Relaxed structures: P63/mmc AuSn(0001) on P42/nmc ZrO2(001)

5 cells of AuSn(0001) on 6 of ZrO2(001), with [1-100] along [100]; the film is strained by −0.4% and −4.2% in the plane and +2.9% along its normal. The learned potential PET-MAD placed the film on the substrate, for up to three pairs of terminations. DFT then relaxed up to 6 Å on each side of the interface, with the rest of the substrate held and the rest of the film rigid, and the same atoms of each slab alone.

The interface (25 Au, 84 O, 25 Sn and 42 Zr atoms), relaxed in r2SCAN+rVV10:
176
Lattice="-7.1917 0 0 -3.5958 -10.7875 0 0 0 46.08" pbc="T T F"
O -9.008 -10.78 6.847
O -5.412 -10.78 6.847
O -9.008 -7.184 6.847
O -5.412 -7.184 6.847
O -5.412 -3.588 6.847
O -1.817 -3.588 6.847
Zr -9.006 -8.984 7.794
Zr -5.41 -8.984 7.794
Zr -5.41 -5.388 7.794
Zr -1.815 -5.388 7.794
Zr -5.41 -1.792 7.794
Zr -1.815 -1.792 7.794
O -7.208 -8.979 8.732
O -3.612 -8.979 8.732
O -7.208 -5.384 8.732
O -3.612 -5.384 8.732
O -7.208 -1.788 8.732
O -3.612 -1.788 8.732
O -9.006 -10.779 9.464
O -5.41 -10.779 9.464
O -9.006 -7.183 9.464
O -5.41 -7.183 9.464
O -5.41 -3.587 9.464
O -1.815 -3.587 9.464
Zr -7.211 -10.786 10.434
Zr -3.615 -10.786 10.434
Zr -7.211 -7.19 10.434
Zr -3.615 -7.19 10.434
Zr -7.211 -3.595 10.434
Zr -3.615 -3.595 10.434
O -7.198 -8.988 11.439
O -3.602 -8.988 11.439
O -7.198 -5.393 11.439
O -3.602 -5.393 11.439
O -7.198 -1.797 11.439
O -3.602 -1.797 11.439
O -8.991 -7.191 12.044
O -5.395 -7.191 12.044
O -5.395 -3.595 12.044
O -1.8 -3.595 12.044
O -5.395 0 12.044
O -1.799 0 12.044
Zr -8.99 -8.99 13.053
Zr -5.394 -8.99 13.053
Zr -5.394 -5.394 13.053
Zr -1.798 -5.394 13.053
Zr -5.394 -1.798 13.053
Zr -1.798 -1.798 13.053
O -7.192 -8.99 14.095
O -3.596 -8.99 14.095
O -7.192 -5.394 14.095
O -3.596 -5.394 14.095
O -7.192 -1.798 14.095
O -3.596 -1.798 14.095
O -8.99 -7.192 14.613
O -5.394 -7.192 14.613
O -5.394 -3.596 14.613
O -1.798 -3.596 14.613
O -5.394 0 14.613
O -1.798 0 14.613
Zr -7.192 -7.192 15.654
Zr -3.596 -7.192 15.654
Zr -7.192 -3.596 15.654
Zr -3.596 -3.596 15.654
Zr -3.596 0 15.654
Zr 0 0 15.654
O -7.192 -8.99 16.695
O -3.596 -8.99 16.695
O -7.192 -5.394 16.695
O -3.596 -5.394 16.695
O -7.192 -1.798 16.695
O -3.596 -1.798 16.695
O -8.99 -7.192 17.214
O -5.394 -7.192 17.214
O -5.394 -3.596 17.214
O -1.798 -3.596 17.214
O -5.394 0 17.214
O -1.798 0 17.214
Zr -8.99 -8.99 18.255
Zr -5.394 -8.99 18.255
Zr -5.394 -5.394 18.255
Zr -1.798 -5.394 18.255
Zr -5.394 -1.798 18.255
Zr -1.798 -1.798 18.255
O -7.193 -8.986 19.28
O -3.602 -8.986 19.266
O -7.193 -5.396 19.267
O -3.601 -5.396 19.28
O -7.197 -1.789 19.278
O -3.597 -1.788 19.268
O -8.994 -10.773 19.848
O -8.995 -7.191 19.847
O -5.4 -10.776 19.874
O -5.4 -7.188 19.873
O -5.403 -3.581 19.85
O -1.808 -3.597 19.851
Zr -7.196 -10.762 20.868
Zr -3.591 -10.771 20.863
Zr -7.197 -7.185 20.866
Zr -3.592 -7.176 20.865
Zr -7.198 -3.571 20.872
Zr -3.602 -3.588 20.873
O -3.618 -8.975 21.843
O -7.281 -5.39 21.832
O -3.682 -1.772 21.836
O -7.27 -8.974 21.873
O -3.673 -5.391 21.866
O -7.265 -1.769 21.862
O -9.072 -7.152 22.517
O -5.49 -3.63 22.512
O -1.892 -3.532 22.514
O -5.473 -0.008 22.518
O -5.506 -10.74 22.614
O -5.502 -7.207 22.612
Zr -9.14 -8.974 23.387
Zr -1.841 -5.321 23.412
Zr -5.448 -1.84 23.412
Zr -5.493 -5.433 23.56
Zr -1.912 -1.726 23.562
Zr -5.634 -8.972 23.671
O -7.331 -5.123 24.387
O -3.748 -2.041 24.392
O -7.478 -8.965 24.464
O -3.658 -8.971 24.5
O -3.611 -5.247 24.477
O -7.219 -1.911 24.47
Sn -6.353 -6.921 26.301
Sn -2.772 -0.243 26.307
Sn -3.128 -4.74 26.616
Sn -6.722 -2.413 26.61
Sn -3.03 -8.958 26.656
Au -8.811 -6.79 27.48
Au -5.238 -0.337 27.482
Au -5.569 -4.665 27.644
Au -1.969 -2.482 27.651
Au -5.406 -8.971 27.82
Sn -7.809 -8.992 29.168
Sn -4.219 -6.797 29.18
Sn -7.848 -4.698 29.243
Sn -4.265 -2.498 29.218
Sn -0.623 -0.4 29.168
Au -8.982 -6.876 30.514
Au -5.383 -0.352 30.517
Au -5.395 -9.018 30.624
Au -5.388 -4.695 30.564
Au -1.798 -2.537 30.559
Sn -10.163 -9.019 32.004
Sn -6.567 -6.862 32.004
Sn -2.971 -4.704 32.004
Sn -6.567 -2.547 32.004
Sn -2.971 -0.389 32.004
Au -5.41 -9.019 33.441
Au -9.006 -6.862 33.441
Au -5.41 -4.704 33.441
Au -1.814 -2.546 33.441
Au -5.41 -0.389 33.441
Sn -7.847 -9.016 34.89
Sn -4.251 -6.858 34.89
Sn -7.847 -4.701 34.89
Sn -4.251 -2.543 34.89
Sn -0.655 -0.386 34.89
Au -5.401 -9.014 36.305
Au -8.996 -6.856 36.305
Au -5.401 -4.699 36.305
Au -1.805 -2.541 36.305
Au -5.401 -0.384 36.305
Sn -10.172 -9.017 37.945
Sn -6.576 -6.859 37.945
Sn -2.981 -4.702 37.945
Sn -6.576 -2.544 37.945
Sn -2.981 -0.387 37.945
Au -5.427 -9.018 39.194
Au -9.023 -6.86 39.194
Au -5.427 -4.703 39.194
Au -1.831 -2.545 39.194
Au -5.427 -0.388 39.194

The strained slab of P63/mmc AuSn(0001) alone (25 Au and 25 Sn atoms), relaxed in r2SCAN+rVV10:
50
Lattice="-7.1917 0 0 -3.5958 -10.7875 0 0 0 25.92" pbc="T T F"
Sn -3.045 -8.96 6.563
Sn -6.641 -6.803 6.563
Sn -3.045 -4.645 6.563
Sn -6.641 -2.487 6.563
Sn -3.045 -0.33 6.563
Au -5.485 -8.96 7.88
Au -9.081 -6.802 7.88
Au -5.485 -4.645 7.88
Au -1.889 -2.487 7.88
Au -5.485 -0.33 7.88
Sn -7.911 -8.966 9.31
Sn -4.316 -6.809 9.31
Sn -7.911 -4.651 9.31
Sn -4.316 -2.494 9.31
Sn -0.72 -0.336 9.31
Au -5.476 -8.976 10.799
Au -9.072 -6.819 10.799
Au -5.476 -4.661 10.799
Au -1.881 -2.504 10.799
Au -5.476 -0.346 10.799
Sn -3.054 -8.977 12.219
Sn -6.65 -6.819 12.219
Sn -3.054 -4.662 12.219
Sn -6.65 -2.504 12.219
Sn -3.054 -0.347 12.219
Au -5.493 -8.976 13.656
Au -9.088 -6.819 13.656
Au -5.493 -4.662 13.656
Au -1.897 -2.504 13.656
Au -5.493 -0.347 13.656
Sn -7.929 -8.973 15.105
Sn -4.333 -6.816 15.105
Sn -7.929 -4.658 15.105
Sn -4.333 -2.501 15.105
Sn -0.737 -0.343 15.105
Au -5.483 -8.971 16.52
Au -9.079 -6.814 16.52
Au -5.483 -4.656 16.52
Au -1.887 -2.499 16.52
Au -5.483 -0.341 16.52
Sn -3.063 -8.974 18.16
Sn -6.659 -6.817 18.16
Sn -3.063 -4.659 18.16
Sn -6.659 -2.502 18.16
Sn -3.063 -0.344 18.16
Au -5.509 -8.975 19.409
Au -9.105 -6.817 19.409
Au -5.509 -4.66 19.409
Au -1.914 -2.502 19.409
Au -5.509 -0.345 19.409

The interface (25 Au, 84 O, 25 Sn and 42 Zr atoms), relaxed in r2SCAN+rVV10:
176
Lattice="-7.1917 0 0 -3.5958 -10.7875 0 0 0 46.08" pbc="T T F"
O -9.008 -10.78 6.897
O -5.412 -10.78 6.897
O -9.008 -7.184 6.897
O -5.412 -7.184 6.897
O -5.412 -3.588 6.897
O -1.817 -3.588 6.897
Zr -9.006 -8.984 7.845
Zr -5.41 -8.984 7.845
Zr -5.41 -5.388 7.845
Zr -1.815 -5.388 7.845
Zr -5.41 -1.792 7.845
Zr -1.815 -1.792 7.845
O -7.208 -8.979 8.782
O -3.612 -8.979 8.782
O -7.208 -5.384 8.782
O -3.612 -5.384 8.782
O -7.208 -1.788 8.782
O -3.612 -1.788 8.782
O -9.006 -10.779 9.514
O -5.41 -10.779 9.514
O -9.006 -7.183 9.514
O -5.41 -7.183 9.514
O -5.41 -3.587 9.514
O -1.815 -3.587 9.514
Zr -7.211 -10.786 10.485
Zr -3.615 -10.786 10.485
Zr -7.211 -7.19 10.485
Zr -3.615 -7.19 10.485
Zr -7.211 -3.595 10.485
Zr -3.615 -3.595 10.485
O -7.198 -8.988 11.49
O -3.602 -8.988 11.49
O -7.198 -5.393 11.49
O -3.602 -5.393 11.49
O -7.198 -1.797 11.49
O -3.602 -1.797 11.49
O -8.991 -7.191 12.095
O -5.395 -7.191 12.095
O -5.395 -3.595 12.095
O -1.8 -3.595 12.095
O -5.395 0 12.095
O -1.799 0 12.095
Zr -8.99 -8.99 13.104
Zr -5.394 -8.99 13.104
Zr -5.394 -5.394 13.104
Zr -1.798 -5.394 13.104
Zr -5.394 -1.798 13.104
Zr -1.798 -1.798 13.104
O -7.192 -8.99 14.145
O -3.596 -8.99 14.145
O -7.192 -5.394 14.145
O -3.596 -5.394 14.145
O -7.192 -1.798 14.145
O -3.596 -1.798 14.145
O -8.99 -7.192 14.664
O -5.394 -7.192 14.664
O -5.394 -3.596 14.664
O -1.798 -3.596 14.664
O -5.394 0 14.664
O -1.798 0 14.664
Zr -7.192 -7.192 15.705
Zr -3.596 -7.192 15.705
Zr -7.192 -3.596 15.705
Zr -3.596 -3.596 15.705
Zr -3.596 0 15.705
Zr 0 0 15.705
O -7.192 -8.99 16.746
O -3.596 -8.99 16.746
O -7.192 -5.394 16.746
O -3.596 -5.394 16.746
O -7.192 -1.798 16.746
O -3.596 -1.798 16.746
O -8.99 -7.192 17.264
O -5.394 -7.192 17.264
O -5.394 -3.596 17.264
O -1.798 -3.596 17.264
O -5.394 0 17.264
O -1.798 0 17.264
Zr -8.99 -8.99 18.305
Zr -5.394 -8.99 18.305
Zr -5.394 -5.394 18.305
Zr -1.798 -5.394 18.305
Zr -5.394 -1.798 18.305
Zr -1.798 -1.798 18.305
O -7.195 -8.992 19.326
O -3.593 -8.991 19.323
O -7.192 -5.399 19.326
O -3.595 -5.391 19.319
O -7.194 -1.804 19.33
O -3.598 -1.792 19.314
O -5.392 -10.776 19.895
O -8.991 -7.184 19.92
O -5.397 -7.196 19.903
O -5.397 -3.595 19.902
O -1.798 -3.596 19.917
O -5.4 -0.004 19.916
Zr -7.185 -10.779 20.909
Zr -3.598 -10.764 20.924
Zr -7.188 -7.175 20.923
Zr -3.598 -7.181 20.918
Zr -7.184 -3.579 20.915
Zr -3.595 -3.605 20.921
O -7.266 -8.979 21.909
O -3.633 -8.969 21.899
O -7.207 -5.378 21.905
O -3.703 -5.397 21.888
O -7.25 -1.789 21.917
O -3.576 -1.797 21.875
O -1.852 -0.003 22.548
O -9.05 -10.774 22.617
O -9.02 -7.169 22.647
O -5.462 -7.191 22.595
O -1.876 -3.642 22.638
O -5.441 -3.525 22.584
Zr -5.419 -9.005 23.484
Zr -5.423 -5.344 23.476
Zr -1.949 -1.828 23.49
Zr -8.952 -8.96 23.63
Zr -5.564 -1.74 23.574
Zr -8.951 -5.43 23.682
O -3.663 -9.165 24.456
O -7.128 -9.13 24.5
O -7.128 -5.286 24.496
O -3.673 -5.33 24.491
O -7.362 -1.766 24.511
O -3.716 -1.7 24.46
Au -8.639 -7.178 26.129
Au -4.566 -0.254 26.107
Au -4.465 -4.307 26.308
Au -1.057 -2.939 26.26
Au -4.278 -8.758 26.539
Sn -5.683 -6.688 27.404
Sn -1.852 -0.473 27.503
Sn -5.548 -2.341 27.593
Sn -1.945 -4.945 27.662
Sn -8.963 -9.264 27.875
Au -7.799 -6.963 29.099
Au -4.258 -4.987 29.116
Au -7.787 -2.592 29.105
Au -4.212 -9.287 29.177
Au -4.038 -0.623 29.188
Sn -6.637 -9.135 30.507
Sn -6.653 -4.814 30.524
Sn -3.003 -2.791 30.518
Sn -3.058 -7.028 30.585
Sn -6.587 -0.548 30.604
Au -4.197 -9.169 32.006
Au -7.793 -7.012 32.006
Au -4.197 -4.854 32.006
Au -7.793 -2.697 32.006
Au -4.197 -0.539 32.006
Sn -8.95 -9.169 33.442
Sn -5.354 -7.011 33.442
Sn -1.759 -4.854 33.442
Sn -5.354 -2.697 33.442
Sn -1.759 -0.539 33.442
Au -4.202 -9.168 34.877
Au -7.798 -7.01 34.877
Au -4.202 -4.853 34.877
Au -7.798 -2.695 34.877
Au -4.202 -0.538 34.877
Sn -6.638 -9.167 36.345
Sn -3.042 -7.009 36.345
Sn -6.638 -4.852 36.345
Sn -3.042 -2.694 36.345
Sn -6.638 -0.537 36.345
Au -4.187 -9.164 37.827
Au -7.783 -7.007 37.827
Au -4.187 -4.849 37.827
Au -7.783 -2.692 37.827
Au -4.187 -0.534 37.827
Sn -8.937 -9.166 39.141
Sn -5.341 -7.008 39.141
Sn -1.746 -4.851 39.141
Sn -5.341 -2.693 39.141
Sn -1.746 -0.536 39.141

The strained slab of P63/mmc AuSn(0001) alone (25 Au and 25 Sn atoms), relaxed in r2SCAN+rVV10:
50
Lattice="-7.1917 0 0 -3.5958 -10.7875 0 0 0 26.88" pbc="T T F"
Sn -7.779 -2.837 7.005
Sn -6.799 -6.902 7.092
Au -9.363 -7.552 7.201
Au -4.714 -8.54 7.261
Sn -9.366 -10.098 8.021
Sn -1.874 -0.193 8.195
Au -5.505 -1.944 8.257
Au -6.114 -4.598 8.354
Sn -3.195 -5.444 8.454
Au -2.887 -2.811 8.7
Au -5.3 -6.87 9.689
Au -8.1 -6.693 9.818
Au -4.007 -9.337 9.998
Au -7.601 -2.697 10.024
Au -3.962 -0.304 9.978
Sn -6.566 -8.924 11.287
Sn -3.08 -6.862 11.432
Sn -6.471 -4.825 11.407
Sn -6.484 -0.517 11.427
Sn -3.005 -2.659 11.47
Au -4.137 -9.074 12.84
Au -7.733 -6.917 12.84
Au -4.137 -4.759 12.84
Au -7.733 -2.602 12.84
Au -4.137 -0.444 12.84
Sn -8.891 -9.074 14.276
Sn -5.295 -6.917 14.276
Sn -1.699 -4.759 14.276
Sn -5.295 -2.602 14.276
Sn -1.699 -0.444 14.276
Au -4.142 -9.073 15.712
Au -7.738 -6.915 15.712
Au -4.142 -4.758 15.712
Au -7.738 -2.6 15.712
Au -4.142 -0.443 15.712
Sn -6.579 -9.072 17.179
Sn -2.983 -6.915 17.179
Sn -6.578 -4.757 17.179
Sn -2.983 -2.6 17.179
Sn -6.578 -0.442 17.179
Au -4.128 -9.07 18.661
Au -7.723 -6.912 18.661
Au -4.128 -4.755 18.661
Au -7.723 -2.597 18.661
Au -4.128 -0.44 18.661
Sn -8.878 -9.071 19.976
Sn -5.282 -6.914 19.976
Sn -1.686 -4.756 19.976
Sn -5.282 -2.599 19.976
Sn -1.686 -0.441 19.976
